Relaxed structures from a DFT study of the gas-phase protolysis Ni(CH2CHCH2)2 + CH3OH → Ni(CH2CHCH2)(CH3O) + CH3CHCH2

They can include metastable forms and fragments. Learned potentials proposed many of the starting structures.

A free molecule (4 C, 8 H, 1 Ni and 1 O atoms, singlet), relaxed in ωB97X-D3(BJ):
14
pbc="F F F"
Ni -0.604 -0.056 -0.237
C -0.963 1.828 -0.828
H -0.084 2.02 -1.456
H -1.927 2.112 -1.26
C -0.832 1.709 0.564
H -1.714 1.811 1.207
C 0.329 1.048 1.052
H 0.359 0.713 2.093
H 1.307 1.243 0.593
C 0.862 -2.496 -0.35
H 1.655 -1.965 -0.914
H 1.267 -2.737 0.653
H 0.675 -3.457 -0.866
O -0.33 -1.773 -0.249

The products' complex (7 C, 14 H, 1 Ni and 1 O atoms, singlet), relaxed in ωB97X-D3(BJ):
23
pbc="F F F"
Ni -0.173 0.248 -0.37
C -0.428 -1.181 2.24
H -0.996 -1.537 3.117
H 0.366 -0.515 2.611
C -1.356 -0.448 1.312
H -1.802 0.473 1.707
C -1.848 -0.945 0.138
H -1.533 -1.926 -0.226
H -2.682 -0.451 -0.37
C -1.161 2.005 -0.579
H -1.845 2.398 0.179
H -1.595 1.848 -1.574
C 0.222 2.213 -0.447
H 0.619 2.649 0.477
C 1.078 1.488 -1.298
H 2.149 1.442 -1.088
H 0.788 1.301 -2.34
C 2.055 -1.398 -1.057
H 2.133 -1.044 -2.107
H 2.377 -2.459 -1.055
H 2.815 -0.834 -0.471
O 0.772 -1.3 -0.528
H 0.045 -2.029 1.728
